Relaxed structures: R32 Ni3S2(10-11) on Pnma GaO2H(100)

5 cells of Ni3S2(10-11) on 6 of GaO2H(100), with [2-31-1] along [010]; the film is strained by −0.4% and −1.0% in the plane and +0.8% along its normal. The learned potential PET-MAD placed the film on the substrate, for up to three pairs of terminations. DFT then relaxed up to 6 Å on each side of the interface, with the rest of the substrate held and the rest of the film rigid, and the same atoms of each slab alone.

The strained slab of R32 Ni3S2(10-11) alone (45 Ni and 30 S atoms), relaxed in r2SCAN+rVV10:
75
Lattice="8.9039 0 0 0 8.9584 0 0 0 24" pbc="T T F"
S 7.197 1.713 6.901
S 1.855 3.504 6.901
S 5.417 5.296 6.901
S 0.074 7.088 6.901
S 3.636 8.879 6.901
Ni 1.991 1.341 7.041
Ni 5.553 3.133 7.041
Ni 0.211 4.924 7.042
Ni 3.773 6.716 7.041
Ni 7.334 8.508 7.041
Ni 5.389 0.877 7.922
Ni 0.046 2.669 7.922
Ni 3.608 4.46 7.922
Ni 7.17 6.252 7.922
Ni 1.827 8.043 7.922
S 0.959 0.888 8.958
Ni 7.645 0.919 9.021
Ni 2.302 2.71 9.021
S 4.521 2.68 8.958
Ni 5.864 4.502 9.021
S 8.083 4.472 8.958
Ni 0.521 6.294 9.022
S 2.74 6.263 8.958
Ni 4.083 8.085 9.021
S 6.302 8.055 8.958
Ni 1.835 1.291 10.97
S 7.165 1.742 11.014
Ni 5.397 3.083 10.97
S 1.822 3.533 11.014
Ni 0.055 4.875 10.971
S 5.384 5.325 11.014
Ni 3.616 6.666 10.97
S 0.041 7.117 11.014
Ni 7.178 8.458 10.97
S 3.603 8.908 11.014
Ni 5.362 0.848 12.005
Ni 0.02 2.64 12.005
Ni 3.582 4.431 12.005
Ni 7.143 6.223 12.005
Ni 1.801 8.015 12.005
S 0.929 0.829 12.997
Ni 7.618 0.832 13.036
Ni 2.275 2.624 13.036
S 4.49 2.621 12.997
Ni 5.837 4.415 13.036
S 8.052 4.413 12.997
Ni 0.495 6.207 13.036
S 2.71 6.205 12.997
Ni 4.056 7.999 13.036
S 6.271 7.996 12.997
Ni 1.796 1.197 14.984
S 7.16 1.678 15.042
Ni 5.358 2.989 14.984
S 1.818 3.47 15.042
Ni 0.015 4.781 14.984
S 5.38 5.261 15.042
Ni 3.577 6.572 14.984
S 0.037 7.053 15.042
Ni 7.138 8.364 14.984
S 3.599 8.845 15.042
Ni 5.376 0.805 16.081
Ni 0.034 2.597 16.081
Ni 3.596 4.388 16.081
Ni 7.157 6.18 16.081
Ni 1.815 7.972 16.081
Ni 7.72 0.698 16.96
Ni 2.378 2.489 16.96
Ni 5.939 4.281 16.96
Ni 0.597 6.073 16.96
Ni 4.159 7.865 16.96
S 0.971 0.834 17.081
S 4.533 2.626 17.081
S 8.094 4.418 17.081
S 2.752 6.209 17.081
S 6.314 8.001 17.081
